Relaxed point defects in Mo2Te3Se (P3m1)

Each is one defect in a periodic cell, named by the atoms that it adds and removes. Nearby atoms may have rearranged, and its site needn't be the most stable one. Unless it was free, the lattice is the bulk crystal's, which may come from another functional.

Se in place of one Mo atom (Mo17Se10Te27, charge +2, atomic moments summing to 1.6 μB), loosely relaxed in r2SCAN+rVV10:
54
Lattice="10.4427 0 0 5.2214 9.0437 0 0 0 13.9026" pbc="T T T"
Mo 10.442 0.009 0.013
Mo 5.219 3.017 0.039
Mo 8.707 3.021 0.023
Mo 12.17 3.019 0.027
Mo 6.96 6.04 0.032
Mo 10.441 6.035 0.031
Mo 13.921 6.038 0.034
Mo 8.695 9.04 0.04
Mo 12.19 9.04 0.039
Se 3.473 2.015 1.599
Se 6.973 2.019 1.601
Se 10.441 2.01 1.603
Se 5.225 5.036 1.597
Se 8.706 5.033 1.599
Se 12.182 5.031 1.602
Se 10.449 8.046 1.605
Se 6.94 8.055 1.611
Se 13.95 8.054 1.615
Te 1.931 3.014 4.741
Te 8.478 3.057 4.743
Te 5.187 3.032 4.805
Te 3.49 6.011 4.833
Te 6.925 6.032 4.841
Te 10.446 6.017 4.887
Te 8.718 8.994 4.878
Te 12.214 9.023 4.901
Te 0.025 0.037 5.108
Se 10.397 3.006 6.629
Mo 3.602 1.962 6.691
Mo 6.818 2.025 6.693
Mo 5.201 5.023 6.715
Mo 8.624 5.025 6.693
Mo 12.267 5.013 6.69
Mo 7.037 7.933 6.73
Mo 13.917 7.921 6.722
Mo 10.463 8.045 6.708
Te 10.448 5.997 8.504
Te 5.253 8.937 8.509
Te 8.735 9.01 8.538
Te 12.206 9.03 8.517
Te 1.887 2.963 8.583
Te 5.191 3.019 8.595
Te 8.509 3.013 8.599
Te 3.481 5.98 8.599
Te 6.945 5.995 8.58
Te 3.481 2.01 12.109
Te 6.961 2.012 12.107
Te 10.442 2.023 12.083
Te 5.221 5.031 12.106
Te 8.705 5.039 12.097
Te 12.182 5.034 12.099
Te 6.966 8.047 12.094
Te 10.445 8.046 12.104
Te 13.923 8.044 12.094

Se in place of one Mo atom (Mo17Se10Te27, charge -2), relaxed in r2SCAN+rVV10:
54
Lattice="10.4427 0 0 5.2214 9.0437 0 0 0 13.9026" pbc="T T T"
Mo 6.836 0.007 0.011
Mo 5.206 3.033 0.008
Mo 8.683 3.053 0.003
Mo 12.137 3.083 0.001
Mo 13.823 6.028 0.012
Mo 7.054 6.053 0.02
Mo 8.854 9.002 0.018
Se 5.248 8.087 0.147
Se 10.424 2.066 1.537
Se 3.45 2.017 1.558
Se 6.948 2.033 1.573
Se 5.217 5.034 1.581
Se 8.741 5.012 1.577
Se 12.148 5.026 1.603
Se 7.267 7.994 1.711
Se 10.478 8.002 1.658
Se 13.664 7.994 1.71
Te 3.492 0.012 4.902
Te 6.96 0.014 4.904
Te 10.447 0.012 4.889
Te 5.217 3.028 4.885
Te 8.703 3.02 4.883
Te 12.176 3.021 4.884
Te 6.959 6.027 4.899
Te 10.443 6.038 4.9
Te 13.925 6.034 4.898
Mo 3.486 2.027 6.714
Mo 6.96 2.033 6.714
Mo 10.442 2.027 6.717
Mo 5.222 5.029 6.721
Mo 8.705 5.025 6.716
Mo 12.188 5.03 6.716
Mo 6.969 8.048 6.711
Mo 10.449 8.049 6.724
Mo 13.933 8.05 6.712
Te 0.004 0.007 8.533
Te 3.48 0.009 8.531
Te 6.97 0.011 8.53
Te 5.219 3.02 8.542
Te 8.698 3.017 8.54
Te 12.183 3.018 8.537
Te 6.962 6.033 8.532
Te 10.442 6.027 8.534
Te 13.923 6.036 8.533
Te 10.42 2.078 12.003
Te 12.169 5.022 12.03
Te 7.1 8.044 12.024
Te 10.466 8.028 11.996
Te 13.825 8.056 12.022
Te 3.449 2.023 12.105
Te 6.947 2.043 12.083
Te 8.714 5.013 12.061
Te 5.225 5.058 12.102
Mo 10.46 6.05 13.875

Se in place of one Mo atom (Mo17Se10Te27, charge +1, atomic moments summing to 2.4 μB), relaxed in r2SCAN+rVV10:
54
Lattice="10.4427 0 0 5.2214 9.0437 0 0 0 13.9026" pbc="T T T"
Mo 10.44 0.003 0.011
Mo 5.218 3.013 0.018
Mo 8.701 3.018 0.012
Mo 12.173 3.014 0.013
Mo 6.959 6.033 0.015
Mo 10.442 6.032 0.016
Mo 13.919 6.033 0.017
Mo 8.7 9.035 0.019
Mo 12.186 9.039 0.017
Se 3.474 2.008 1.592
Se 6.965 2.012 1.594
Se 10.439 2.012 1.596
Se 5.222 5.028 1.592
Se 8.704 5.029 1.595
Se 12.181 5.024 1.597
Se 6.952 8.045 1.599
Se 10.448 8.04 1.6
Se 13.934 8.044 1.603
Te 1.904 2.983 4.804
Te 5.181 3.026 4.808
Te 8.487 3.047 4.789
Te 3.49 5.994 4.839
Te 6.929 6.021 4.86
Te 10.446 6.01 4.912
Te 8.738 9.002 4.886
Te 12.225 9.038 4.927
Te 5.262 9.009 4.968
Mo 3.605 1.962 6.719
Mo 6.801 2.059 6.718
Se 10.385 2.996 6.716
Mo 5.193 5.005 6.721
Mo 8.62 5.024 6.722
Mo 12.268 5.016 6.72
Mo 13.954 7.928 6.712
Mo 7.037 7.958 6.712
Mo 10.462 8.035 6.72
Te 5.26 9.031 8.424
Te 10.448 6.008 8.525
Te 8.733 9.001 8.547
Te 12.229 9.037 8.505
Te 1.91 2.995 8.643
Te 5.182 3.025 8.63
Te 3.492 6.003 8.592
Te 6.927 6.028 8.571
Te 8.479 3.052 8.655
Te 3.478 2.006 12.094
Te 6.961 2.011 12.092
Te 10.44 2.014 12.078
Te 5.22 5.029 12.092
Te 8.704 5.033 12.086
Te 12.182 5.029 12.087
Te 6.961 8.044 12.083
Te 10.446 8.041 12.086
Te 13.927 8.042 12.082

Se in place of one Mo atom (Mo17Se10Te27, charge -1, atomic moments summing to 0.8 μB), relaxed in r2SCAN+rVV10:
54
Lattice="10.4427 0 0 5.2214 9.0437 0 0 0 13.9026" pbc="T T T"
Mo 5.202 3.028 0.008
Mo 8.706 3.067 0
Mo 7.043 6.046 0.024
Mo 13.83 6.021 0.017
Mo 8.823 9.013 0.022
Mo 12.073 9.036 0.019
Se 5.249 8.077 0.141
Se 10.429 2.054 1.484
Se 3.446 2.018 1.563
Se 6.96 2.031 1.568
Se 5.216 5.024 1.588
Se 8.736 5.019 1.578
Se 12.152 5.03 1.609
Se 10.467 8.001 1.638
Se 7.255 7.983 1.724
Se 13.67 7.982 1.721
Te 3.489 0.011 4.904
Te 6.962 0.013 4.904
Te 10.445 0.012 4.894
Te 5.218 3.027 4.891
Te 8.705 3.023 4.889
Te 12.174 3.021 4.889
Te 3.483 6.033 4.904
Te 6.959 6.029 4.904
Te 10.441 6.035 4.905
Mo 3.484 2.026 6.713
Mo 6.963 2.029 6.714
Mo 10.444 2.026 6.719
Mo 5.224 5.031 6.722
Mo 8.704 5.029 6.72
Mo 12.188 5.031 6.718
Mo 6.968 8.049 6.714
Mo 10.45 8.049 6.721
Mo 13.931 8.05 6.714
Te 3.481 0.009 8.529
Te 6.968 0.01 8.529
Te 10.445 0.007 8.533
Te 1.742 3.019 8.535
Te 5.219 3.018 8.538
Te 8.697 3.019 8.538
Te 6.961 6.036 8.534
Te 10.443 6.031 8.533
Te 13.924 6.037 8.534
Te 10.426 2.115 11.98
Te 12.174 5.03 12.017
Te 7.091 8.043 12.031
Te 10.455 8.029 12.011
Te 13.831 8.061 12.041
Te 3.448 2.023 12.1
Te 6.955 2.037 12.09
Te 5.224 5.05 12.1
Te 8.71 5.024 12.054
Mo 12.137 3.097 13.898
Mo 10.463 6.034 13.871

Te in place of one Mo atom (Mo17Se9Te28, charge +2, atomic moments summing to 1.6 μB), relaxed in r2SCAN+rVV10:
54
Lattice="10.4427 0 0 5.2214 9.0437 0 0 0 13.9026" pbc="T T T"
Mo 1.745 3.007 0.032
Mo 5.222 3.005 0.043
Mo 8.714 3.003 0.04
Mo 3.481 6.019 0.044
Mo 10.459 6.021 0.049
Mo 5.225 9.042 0.041
Mo 12.188 9.037 0.046
Mo 3.489 0.001 0.051
Mo 6.967 6.023 0.051
Se 3.478 2.02 1.623
Se 6.972 2.005 1.612
Se 10.458 2.01 1.618
Se 5.226 5.017 1.611
Se 8.719 5.019 1.611
Se 12.197 5.004 1.625
Se 6.97 8.043 1.615
Se 10.453 8.036 1.62
Se 13.932 8.036 1.613
Te 8.555 3.229 4.724
Te 5.332 8.801 4.715
Te 5.243 3.036 4.795
Te 3.514 6.027 4.805
Te 6.931 6.003 4.79
Te 3.503 0.025 4.881
Te 7.009 0.026 4.86
Te 10.473 6.057 4.873
Te 1.765 3.039 5.042
Te 9.798 1.625 6.672
Mo 3.632 2.041 6.692
Mo 6.907 2.063 6.687
Mo 5.227 5.012 6.695
Mo 8.646 5.168 6.677
Mo 12.268 5.154 6.69
Mo 7.044 7.912 6.676
Mo 13.948 7.969 6.686
Mo 10.469 8.064 6.684
Te 3.502 0.014 8.489
Te 7.003 0.021 8.514
Te 1.85 3.089 8.454
Te 10.465 6.06 8.493
Te 5.243 3.035 8.597
Te 8.563 3.236 8.63
Te 3.516 6.026 8.584
Te 6.94 6.007 8.579
Te 5.338 8.795 8.632
Te 3.489 2.005 12.107
Te 6.971 2.003 12.114
Te 10.452 2.005 12.1
Te 5.231 5.022 12.118
Te 8.715 5.025 12.121
Te 12.191 5.019 12.106
Te 6.978 8.036 12.123
Te 10.451 8.035 12.114
Te 13.928 8.035 12.115

Te in place of one Mo atom (Mo17Se9Te28, charge -2), relaxed in r2SCAN+rVV10:
54
Lattice="10.4427 0 0 5.2214 9.0437 0 0 0 13.9026" pbc="T T T"
Mo 5.209 3.021 0.001
Mo 8.696 3.076 0.011
Mo 12.178 3.108 0.005
Mo 7.027 6.029 0.001
Mo 13.858 5.996 0.002
Mo 8.848 9 -0.001
Te 5.223 8.53 0.169
Se 3.464 2.002 1.556
Se 6.957 2.014 1.558
Se 10.433 2.132 1.593
Se 5.228 5.032 1.567
Se 8.73 5.033 1.573
Se 12.166 5.043 1.611
Se 7.264 7.943 1.727
Se 13.637 7.946 1.744
Se 10.465 8.005 1.654
Te 3.489 0.005 4.909
Te 6.956 0.006 4.91
Te 10.443 0.002 4.894
Te 5.216 3.019 4.885
Te 8.697 3.013 4.894
Te 12.176 3.014 4.891
Te 3.483 6.024 4.904
Te 6.957 6.019 4.904
Te 10.44 6.03 4.903
Mo 3.486 2.023 6.719
Mo 6.955 2.025 6.719
Mo 10.442 2.018 6.719
Mo 5.223 5.018 6.724
Mo 8.705 5.022 6.721
Mo 12.184 5.024 6.719
Mo 6.966 8.041 6.716
Mo 10.447 8.04 6.727
Mo 13.93 8.043 6.718
Te 0.002 0.001 8.537
Te 3.479 0.004 8.532
Te 6.965 0.005 8.533
Te 8.698 3.011 8.541
Te 12.18 3.013 8.539
Te 3.481 6.027 8.533
Te 6.961 6.027 8.535
Te 10.442 6.022 8.54
Te 5.219 3.014 8.551
Te 13.754 7.972 11.934
Te 10.434 2.091 12.049
Te 12.179 5.023 12.025
Te 7.136 7.984 11.96
Te 10.458 8.024 11.981
Te 3.453 2.009 12.094
Te 6.97 2.025 12.088
Te 5.229 5.043 12.084
Te 8.718 5.012 12.059
Mo 10.46 6.053 13.871
Mo 12.049 9.028 13.9

Te in place of one Mo atom (Mo17Se9Te28, charge +1, atomic moments summing to 2.4 μB), relaxed in r2SCAN+rVV10:
54
Lattice="10.4427 0 0 5.2214 9.0437 0 0 0 13.9026" pbc="T T T"
Mo 1.736 3.006 0.015
Mo 5.218 3.003 0.017
Mo 8.703 3.006 0.016
Mo 6.96 6.021 0.021
Mo 10.443 6.026 0.02
Mo 13.918 6.022 0.02
Mo 5.22 9.039 0.016
Mo 8.704 9.036 0.022
Mo 12.182 9.037 0.021
Se 3.478 2.006 1.598
Se 6.964 2.006 1.598
Se 10.444 2.006 1.599
Se 5.22 5.015 1.592
Se 8.707 5.018 1.595
Se 12.181 5.016 1.599
Se 6.96 8.037 1.597
Se 10.447 8.037 1.604
Se 13.926 8.036 1.599
Te 5.213 3.029 4.797
Te 8.562 3.144 4.835
Te 3.495 6.002 4.809
Te 6.928 5.998 4.816
Te 5.26 8.84 4.817
Te 3.48 0.007 4.913
Te 7.014 0.028 4.916
Te 1.89 3.105 4.85
Te 10.45 6.048 4.906
Te 10.367 1.925 6.692
Mo 3.64 2.035 6.715
Mo 6.824 2.069 6.712
Mo 5.201 4.994 6.719
Mo 8.627 5.148 6.713
Mo 12.265 5.152 6.713
Mo 7.012 7.894 6.712
Mo 13.916 7.891 6.711
Mo 10.471 8.063 6.713
Te 3.481 0.005 8.512
Te 7.014 0.027 8.507
Te 10.45 6.048 8.519
Te 5.215 3.024 8.632
Te 1.885 3.105 8.582
Te 8.567 3.141 8.584
Te 3.493 6.001 8.618
Te 6.93 5.997 8.61
Te 5.26 8.841 8.595
Te 3.479 2.001 12.089
Te 6.965 2.003 12.09
Te 10.444 2.005 12.082
Te 5.22 5.02 12.095
Te 8.705 5.022 12.092
Te 12.181 5.021 12.089
Te 6.967 8.034 12.095
Te 10.445 8.036 12.088
Te 13.922 8.034 12.092

Te in place of one Mo atom (Mo17Se9Te28, charge -1, atomic moments summing to 0.8 μB), loosely relaxed in r2SCAN+rVV10:
54
Lattice="10.4427 0 0 5.2214 9.0437 0 0 0 13.9026" pbc="T T T"
Mo 5.204 3.021 0
Mo 8.717 3.095 0.015
Mo 12.174 3.122 0.009
Mo 7.018 6.033 0
Mo 13.859 5.994 0.003
Mo 8.82 9.002 -0.001
Mo 12.052 9.017 0
Te 5.244 8.483 0.137
Se 3.463 2.002 1.559
Se 6.964 2.017 1.553
Se 10.434 2.138 1.576
Se 5.226 5.03 1.57
Se 8.726 5.051 1.576
Se 12.169 5.052 1.62
Se 10.453 8.004 1.633
Se 7.258 7.939 1.741
Se 13.646 7.951 1.737
Te 3.486 0.003 4.911
Te 6.957 0.004 4.91
Te 10.441 -0.001 4.898
Te 5.217 3.015 4.895
Te 8.698 3.013 4.897
Te 12.176 3.014 4.895
Te 3.482 6.023 4.907
Te 6.958 6.019 4.909
Te 10.44 6.027 4.906
Mo 3.483 2.02 6.72
Mo 6.96 2.021 6.721
Mo 10.443 2.016 6.719
Mo 5.224 5.019 6.725
Mo 8.706 5.023 6.724
Mo 12.185 5.024 6.721
Mo 6.965 8.041 6.718
Mo 10.448 8.04 6.725
Mo 13.928 8.042 6.719
Te 0 0.001 8.536
Te 3.48 0.003 8.532
Te 6.964 0.003 8.533
Te 5.219 3.012 8.545
Te 8.701 3.012 8.54
Te 12.181 3.013 8.538
Te 3.481 6.027 8.533
Te 6.961 6.027 8.535
Te 10.443 6.024 8.538
Te 7.144 7.976 11.942
Te 13.75 7.976 11.943
Te 12.184 5.029 12.015
Te 10.448 8.024 11.989
Te 3.45 2.013 12.093
Te 6.975 2.028 12.094
Te 10.433 2.092 12.082
Te 5.225 5.041 12.08
Te 8.716 5.027 12.052
Mo 10.467 6.043 13.868

Mo in place of one Se atom (Mo19Se8Te27, charge +2), relaxed in r2SCAN+rVV10:
54
Lattice="10.4427 0 0 5.2214 9.0437 0 0 0 13.9026" pbc="T T T"
Mo 6.93 -0.001 0.072
Mo 10.445 0.07 0.129
Mo 5.207 3.032 0.08
Mo 8.768 2.999 0.14
Mo 12.094 2.985 0.119
Mo 6.938 6.034 0.077
Mo 13.917 6.034 0.079
Mo 10.426 6.079 0.07
Mo 8.719 9.035 0.068
Se 3.464 2.002 1.65
Se 6.954 2.014 1.657
Mo 10.451 2.018 1.716
Se 5.215 5.04 1.673
Se 8.722 5.045 1.666
Se 12.147 5.043 1.652
Se 6.973 8.077 1.665
Se 10.437 8.057 1.668
Se 13.906 8.06 1.657
Te 10.439 0.017 4.869
Te 5.22 3.003 4.874
Te 8.721 2.991 4.87
Te 12.155 2.99 4.869
Te 6.963 6.023 4.877
Te 10.441 6.029 4.872
Te 13.918 6.023 4.871
Te 8.707 9.034 4.871
Te 12.18 9.035 4.874
Mo 3.478 2.001 6.681
Mo 6.97 2.003 6.683
Mo 10.442 2.005 6.713
Mo 5.221 5.022 6.682
Mo 8.715 5.015 6.682
Mo 12.181 5.017 6.68
Mo 6.968 8.046 6.682
Mo 10.448 8.039 6.69
Mo 13.926 8.039 6.682
Te 1.745 3.009 8.508
Te 5.219 3.006 8.497
Te 8.693 3.01 8.512
Te 3.476 6.021 8.499
Te 6.964 6.023 8.494
Te 10.443 6.02 8.502
Te 5.219 9.026 8.509
Te 8.699 9.037 8.505
Te 12.187 9.038 8.505
Te 3.464 2.009 12.145
Te 10.427 2.016 12.085
Te 5.21 5.038 12.143
Te 12.157 5.047 12.143
Te 8.7 5.053 12.144
Te 6.969 8.05 12.139
Te 10.44 8.059 12.102
Te 13.911 8.064 12.149
Te 6.969 2.019 12.157

Mo in place of one Se atom (Mo19Se8Te27, charge +1, atomic moments summing to 0.8 μB), loosely relaxed in r2SCAN+rVV10:
54
Lattice="10.4427 0 0 5.2214 9.0437 0 0 0 13.9026" pbc="T T T"
Mo 3.477 0.007 0.067
Mo 6.952 0.007 0.064
Mo 10.442 0.014 0.11
Mo 5.212 3.033 0.06
Mo 8.709 3.025 0.105
Mo 12.175 3.027 0.079
Mo 3.48 6.028 0.06
Mo 6.949 6.032 0.059
Mo 10.437 6.041 0.064
Mo 10.438 2.024 1.638
Se 5.22 5.037 1.65
Se 10.44 8.049 1.647
Se 3.472 2.019 1.654
Se 6.95 2.019 1.657
Se 8.718 5.033 1.665
Se 12.17 5.032 1.656
Se 13.911 8.044 1.659
Se 6.966 8.063 1.667
Te 10.435 0.015 4.883
Te 5.214 3.009 4.889
Te 8.715 2.996 4.883
Te 12.156 2.997 4.882
Te 6.957 6.025 4.891
Te 10.438 6.029 4.885
Te 13.918 6.025 4.887
Te 8.699 9.038 4.885
Te 12.177 9.038 4.886
Mo 3.475 2.006 6.697
Mo 6.964 2.008 6.698
Mo 10.439 2.007 6.722
Mo 5.218 5.023 6.701
Mo 8.709 5.018 6.697
Mo 12.178 5.021 6.696
Mo 6.961 8.046 6.698
Mo 10.443 8.04 6.7
Mo 13.923 8.041 6.699
Te 1.739 3.012 8.522
Te 5.215 3.008 8.513
Te 8.69 3.011 8.524
Te 6.96 6.024 8.51
Te 10.438 6.024 8.514
Te 13.915 6.024 8.513
Te 5.215 9.032 8.524
Te 8.697 9.038 8.515
Te 12.179 9.039 8.516
Te 3.48 2.007 12.115
Te 6.963 2.012 12.124
Te 10.437 2.016 12.138
Te 5.22 5.037 12.125
Te 8.702 5.048 12.119
Te 12.172 5.048 12.112
Te 6.967 8.05 12.123
Te 10.439 8.053 12.128
Te 13.916 8.058 12.125

Mo in place of one Se atom (Mo19Se8Te27, charge -1, atomic moments summing to 0.8 μB), loosely relaxed in r2SCAN+rVV10:
54
Lattice="10.4427 0 0 5.2214 9.0437 0 0 0 13.9026" pbc="T T T"
Mo 10.389 6.012 0.043
Mo 8.652 9.021 0.043
Mo 6.952 0.001 0.14
Mo 5.196 2.999 0.07
Mo 12.087 2.968 0.128
Mo 13.885 6.025 0.071
Mo 9.652 1.567 1.312
Se 5.25 5.05 1.586
Se 10.401 8.024 1.635
Se 3.405 1.979 1.662
Se 6.975 2.031 1.714
Se 12.108 4.987 1.663
Se 8.668 5.111 1.659
Se 7.007 7.985 1.657
Se 13.94 8.05 1.714
Te 0.044 0.045 4.894
Te 3.521 0.028 4.899
Te 7.003 0.026 4.9
Te 1.776 3.036 4.909
Te 5.255 3.043 4.898
Te 8.764 3.031 4.896
Te 3.522 6.048 4.897
Te 6.998 6.051 4.915
Te 10.486 6.052 4.899
Mo 3.528 2.037 6.723
Mo 7.009 2.048 6.712
Mo 10.487 2.038 6.738
Mo 5.257 5.048 6.726
Mo 8.757 5.047 6.721
Mo 12.229 5.056 6.723
Mo 7.006 8.079 6.721
Mo 10.485 8.066 6.714
Mo 13.977 8.065 6.712
Te 0.038 0.021 8.546
Te 3.529 0.024 8.539
Te 7.006 0.026 8.523
Te 1.784 3.04 8.549
Te 5.263 3.036 8.544
Te 8.739 3.037 8.546
Te 3.52 6.056 8.543
Te 7.001 6.053 8.528
Te 10.488 6.059 8.538
Te 8.721 5.121 11.964
Te 7.04 8.025 11.966
Te 6.907 1.992 12.132
Te 5.181 5.013 12.138
Te 13.868 8.011 12.131
Te 3.412 2.036 12.17
Te 12.161 4.963 12.169
Te 10.467 8.064 12.161
Te 10.333 1.958 12.285
Mo 8.555 3.272 13.885
Mo 7.008 6.067 13.869
Mo 5.351 8.801 13.885

Mo in place of one Te atom (Mo19Se9Te26, charge +2), relaxed in r2SCAN+rVV10:
54
Lattice="10.4427 0 0 5.2214 9.0437 0 0 0 13.9026" pbc="T T T"
Mo 10.444 0.009 0.018
Mo 5.219 3.017 0.049
Mo 3.476 0.007 0.054
Mo 6.966 0.007 0.054
Mo 8.702 3.016 0.051
Mo 12.181 3.018 0.051
Mo 6.957 6.039 0.054
Mo 10.443 6.036 0.059
Mo 13.926 6.041 0.056
Se 3.479 2.017 1.626
Se 6.964 2.017 1.628
Se 10.446 1.996 1.628
Se 5.223 5.031 1.628
Se 8.698 5.029 1.628
Se 12.192 5.031 1.63
Se 6.941 8.063 1.629
Se 10.446 8.056 1.631
Se 13.953 8.064 1.63
Te 8.718 2.949 4.83
Te 1.721 2.956 4.846
Te 5.211 2.992 4.786
Te 10.449 6.024 4.785
Te 6.918 6.057 4.833
Te 7.027 0.004 4.861
Te 3.533 6.06 4.851
Te 8.648 9.035 4.855
Mo 5.198 8.971 4.981
Mo 10.436 1.796 6.627
Mo 8.737 5.034 6.629
Mo 12.164 5.039 6.639
Mo 10.451 7.998 6.645
Mo 3.52 2.022 6.655
Mo 6.926 2.036 6.656
Mo 5.232 4.957 6.658
Mo 6.797 8.105 6.655
Mo 14.077 8.103 6.684
Te 1.732 2.993 8.437
Te 8.699 3.002 8.441
Te 6.954 0.004 8.46
Te 5.215 2.993 8.523
Te 3.49 5.99 8.465
Te 6.96 5.99 8.456
Te 10.444 6.017 8.469
Te 8.7 9.035 8.45
Te 5.223 9.03 8.696
Te 3.479 2.016 12.118
Te 6.965 2.017 12.12
Te 10.445 2.032 12.111
Te 5.223 5.035 12.122
Te 8.706 5.036 12.127
Te 12.186 5.037 12.125
Te 6.976 8.041 12.113
Te 10.446 8.048 12.125
Te 13.916 8.042 12.114

Mo in place of one Te atom (Mo19Se9Te26, charge -2, atomic moments summing to 1.7 μB), loosely relaxed in r2SCAN+rVV10:
54
Lattice="10.4427 0 0 5.2214 9.0437 0 0 0 13.9026" pbc="T T T"
Mo 7.089 6.095 0.001
Mo 8.542 3.259 0.096
Mo 5.357 8.768 0.101
Se 10.343 1.947 1.44
Se 3.44 2.007 1.525
Se 5.244 5.029 1.497
Se 12.167 4.978 1.53
Se 10.455 8.039 1.52
Se 6.904 1.982 1.584
Se 13.875 7.99 1.586
Se 8.737 5.162 1.708
Se 7.106 7.989 1.709
Te 0.02 0.017 4.892
Te 3.511 0.025 4.91
Te 6.986 0.02 4.91
Te 1.762 3.033 4.898
Te 5.241 3.034 4.898
Te 8.723 3.033 4.894
Te 3.504 6.042 4.899
Te 6.979 6.043 4.916
Te 10.473 6.054 4.907
Mo 3.511 2.037 6.73
Mo 6.987 2.041 6.727
Mo 10.464 2.027 6.715
Mo 5.24 5.037 6.73
Mo 8.738 5.042 6.723
Mo 12.21 5.047 6.729
Mo 6.985 8.073 6.723
Mo 10.47 8.062 6.733
Mo 13.959 8.057 6.725
Te 0.022 0.03 8.546
Te 3.503 0.02 8.544
Te 6.99 0.022 8.542
Te 1.753 3.027 8.547
Te 8.735 3.028 8.546
Te 3.504 6.044 8.549
Te 6.985 6.048 8.534
Te 10.467 6.047 8.545
Te 5.243 3.034 8.555
Te 3.39 1.997 12.027
Te 7.016 2.017 12.003
Te 12.136 4.943 12.028
Te 8.73 5.024 12.006
Te 10.432 8.026 12.037
Te 6.977 8.053 12.008
Te 13.964 8.071 12.007
Te 5.263 5.042 12.107
Mo 9.804 1.635 12.7
Mo 12.17 9.027 13.838
Mo 5.218 2.963 13.866
Mo 12.109 2.964 13.853
Mo 10.412 6.005 13.864
Mo 13.884 6.038 13.869
Mo 8.67 9.017 13.863

Mo in place of one Te atom (Mo19Se9Te26, charge +1, atomic moments summing to 0.8 μB), loosely relaxed in r2SCAN+rVV10:
54
Lattice="10.4427 0 0 5.2214 9.0437 0 0 0 13.9026" pbc="T T T"
Mo 0.003 0.006 0.004
Mo 3.477 0.004 0.038
Mo 6.967 0.005 0.038
Mo 5.219 3.016 0.038
Mo 8.703 3.016 0.038
Mo 12.18 3.018 0.037
Mo 6.958 6.037 0.038
Mo 10.445 6.036 0.039
Mo 13.926 6.039 0.039
Se 3.477 2.013 1.615
Se 6.966 2.013 1.616
Se 10.446 1.994 1.614
Se 5.223 5.031 1.616
Se 8.702 5.031 1.615
Se 12.189 5.031 1.616
Se 6.943 8.059 1.615
Se 10.447 8.052 1.617
Se 13.953 8.06 1.617
Te 5.211 2.988 4.791
Te 8.721 2.951 4.842
Te 10.45 6.03 4.804
Te 7.038 0.009 4.886
Te 1.714 2.957 4.858
Te 3.536 6.061 4.879
Te 6.912 6.056 4.855
Te 8.637 9.036 4.874
Mo 5.209 8.983 4.967
Mo 8.735 5.033 6.642
Mo 10.429 1.827 6.66
Mo 3.517 2.024 6.664
Mo 6.917 2.043 6.668
Mo 5.231 4.934 6.667
Mo 12.162 5.034 6.657
Mo 10.448 8.007 6.66
Mo 6.8 8.092 6.686
Mo 14.088 8.107 6.701
Te 6.951 0.004 8.469
Te 1.733 2.997 8.453
Te 5.215 2.988 8.54
Te 8.701 3.008 8.467
Te 3.488 5.987 8.468
Te 6.961 5.992 8.468
Te 10.441 6.02 8.476
Te 8.701 9.036 8.458
Te 5.219 9.033 8.7
Te 3.479 2.015 12.107
Te 6.965 2.018 12.108
Te 10.445 2.032 12.097
Te 5.223 5.031 12.109
Te 8.707 5.033 12.11
Te 12.187 5.035 12.108
Te 6.977 8.039 12.097
Te 10.447 8.048 12.108
Te 13.917 8.041 12.097

Mo in place of one Te atom (Mo19Se9Te26, charge -1, atomic moments summing to 0.8 μB), loosely relaxed in r2SCAN+rVV10:
54
Lattice="10.4427 0 0 5.2214 9.0437 0 0 0 13.9026" pbc="T T T"
Mo 7.039 6.067 0.01
Mo 8.554 3.249 0.091
Mo 5.354 8.781 0.099
Se 10.343 1.946 1.463
Se 3.443 2.008 1.52
Se 5.224 5.019 1.53
Se 12.167 4.978 1.523
Se 10.484 8.054 1.529
Se 6.908 1.99 1.577
Se 13.878 7.987 1.577
Se 8.732 5.165 1.694
Se 7.106 7.984 1.698
Te 0.021 0.014 4.896
Te 3.511 0.024 4.911
Te 6.988 0.021 4.917
Te 1.764 3.034 4.899
Te 5.242 3.032 4.902
Te 8.721 3.035 4.898
Te 3.504 6.044 4.903
Te 6.98 6.044 4.918
Te 10.471 6.054 4.91
Mo 3.511 2.035 6.73
Mo 6.988 2.043 6.73
Mo 10.465 2.029 6.711
Mo 5.241 5.038 6.729
Mo 8.738 5.044 6.726
Mo 12.21 5.048 6.729
Mo 6.989 8.071 6.725
Mo 10.47 8.061 6.734
Mo 13.96 8.056 6.729
Te 0.026 0.031 8.541
Te 3.503 0.02 8.544
Te 6.992 0.022 8.541
Te 1.752 3.026 8.538
Te 8.738 3.029 8.542
Te 3.504 6.043 8.547
Te 6.984 6.048 8.534
Te 10.467 6.046 8.546
Te 5.242 3.034 8.552
Te 3.391 1.993 12.034
Te 7.007 2.03 11.993
Te 12.128 4.941 12.032
Te 8.72 5.041 12.017
Te 6.985 8.042 12.021
Te 10.443 8.033 12.019
Te 13.966 8.059 11.998
Te 5.252 5.037 12.082
Mo 9.784 1.62 12.706
Mo 12.183 9.039 13.818
Mo 5.216 2.992 13.868
Mo 12.087 2.951 13.857
Mo 10.42 6.034 13.863
Mo 13.902 6.02 13.869
Mo 8.702 9.007 13.865
